Relaxed crystal structures

HoIn2 (Cmmm), relaxed in r2SCAN:
{"group": "Cmmm", "cell": {"a": 4.573, "b": 14.118, "c": 4.614}, "sites": [["Ho", "4i", 0, 0.3455, 0], ["In", "2a", 0, 0, 0], ["In", "2c", 0.5, 0, 0.5], ["In", "4j", 0, 0.1762, 0.5]]}

NbRh2 (Cmmm), relaxed in r2SCAN:
{"group": "Cmmm", "cell": {"a": 3.898, "b": 11.988, "c": 3.83}, "sites": [["Nb", "4i", 0, 0.3455, 0], ["Rh", "2a", 0, 0, 0], ["Rh", "2c", 0.5, 0, 0.5], ["Rh", "4j", 0, 0.1665, 0.5]]}

PaRu2 (Cmmm), relaxed in r2SCAN:
{"group": "Cmmm", "cell": {"a": 4.04, "b": 13.134, "c": 3.946}, "sites": [["Pa", "4i", 0, 0.3539, 0], ["Ru", "2a", 0, 0, 0], ["Ru", "2c", 0.5, 0, 0.5], ["Ru", "4j", 0, 0.1623, 0.5]]}

PrSn2 (Cmmm), relaxed in r2SCAN:
{"group": "Cmmm", "cell": {"a": 4.484, "b": 16.769, "c": 4.571}, "sites": [["Pr", "4i", 0, 0.3574, 0], ["Sn", "2a", 0, 0, 0], ["Sn", "2c", 0.5, 0, 0.5], ["Sn", "4j", 0, 0.1912, 0.5]]}

U2Tc (Cmmm), relaxed in r2SCAN:
{"group": "Cmmm", "cell": {"a": 3.036, "b": 15.206, "c": 4.877}, "sites": [["U", "2a", 0, 0, 0], ["U", "2c", 0.5, 0, 0.5], ["U", "4i", 0, 0.3311, 0], ["Tc", "4j", 0, 0.1774, 0.5]]}

HfRhPd4 (Cmmm), relaxed in r2SCAN:
{"group": "Cmmm", "cell": {"a": 3.932, "b": 11.849, "c": 3.955}, "sites": [["Hf", "2a", 0, 0, 0], ["Rh", "2c", 0.5, 0, 0.5], ["Pd", "4i", 0, 0.336, 0], ["Pd", "4j", 0, 0.1668, 0.5]]}

ZrAl2 (Cmmm), relaxed in r2SCAN:
{"group": "Cmmm", "cell": {"a": 4.06, "b": 12.76, "c": 4.159}, "sites": [["Zr", "4i", 0, 0.3469, 0], ["Al", "2a", 0, 0, 0], ["Al", "2c", 0.5, 0, 0.5], ["Al", "4j", 0, 0.1722, 0.5]]}
